Relaxed structures: Im-3m V(100) on P4/nmm BaZrN2(001)

2 cells of V(100) on 1 of BaZrN2(001), with [011] along [100]; the film is strained by −1.2% and −1.2% in the plane and +1.3% along its normal. The learned potential PET-MAD placed the film on the substrate, for up to three pairs of terminations. DFT then relaxed up to 6 Å on each side of the interface, with the rest of the substrate held and the rest of the film rigid, and the same atoms of each slab alone.

The interface (Ba6N12V16Zr6), relaxed in r2SCAN+rVV10:
40
Lattice="4.1627 0 0 0 4.1627 0 0 0 50.4" pbc="T T F"
Ba 0.007 2.078 7.651
N 2.077 4.157 8
Zr 2.082 4.161 9.976
N 2.081 2.079 10.712
N 0.002 4.159 10.71
Zr 0 2.081 11.433
N 0 2.081 13.422
Ba 2.081 0 13.605
Ba 0 2.081 16.15
N 2.081 0 16.333
Zr 2.081 0 18.324
N 0 0 19.058
N 2.081 2.081 19.058
Zr 0 2.081 19.792
N 0 2.081 21.784
Ba 2.081 0 21.967
Ba 0 2.081 24.512
N 2.081 0 24.694
Zr 2.084 0 26.677
N 0.003 0 27.426
N 2.085 2.082 27.426
Zr 0.004 2.083 28.171
N 0.014 2.098 30.197
Ba 2.083 4.152 30.153
V 0.02 2.107 32.179
V 2.132 0.102 32.787
V 0.035 0.043 33.821
V 2.112 2.138 33.826
V 2.111 0.037 35.355
V 0.031 2.121 35.413
V 0.03 0.031 36.892
V 2.111 2.113 36.892
V 2.111 0.027 38.346
V 0.03 2.108 38.346
V 0.029 0.025 39.888
V 2.11 2.107 39.888
V 2.109 0.022 41.398
V 0.028 2.103 41.398
V 0.024 0.019 42.763
V 2.105 2.1 42.763

The strained slab of Im-3m V(100) alone (V16), relaxed in r2SCAN+rVV10:
16
Lattice="4.1627 0 0 0 4.1627 0 0 0 24" pbc="T T F"
V 2.123 0.021 6.919
V 0.042 2.103 6.919
V 0.046 0.026 8.24
V 2.128 2.108 8.24
V 2.13 0.029 9.747
V 0.049 2.11 9.747
V 0.051 0.031 11.286
V 2.132 2.112 11.286
V 2.133 0.032 12.731
V 0.051 2.113 12.731
V 0.05 0.031 14.273
V 2.132 2.112 14.273
V 2.131 0.027 15.782
V 0.05 2.108 15.782
V 0.046 0.024 17.148
V 2.127 2.105 17.148
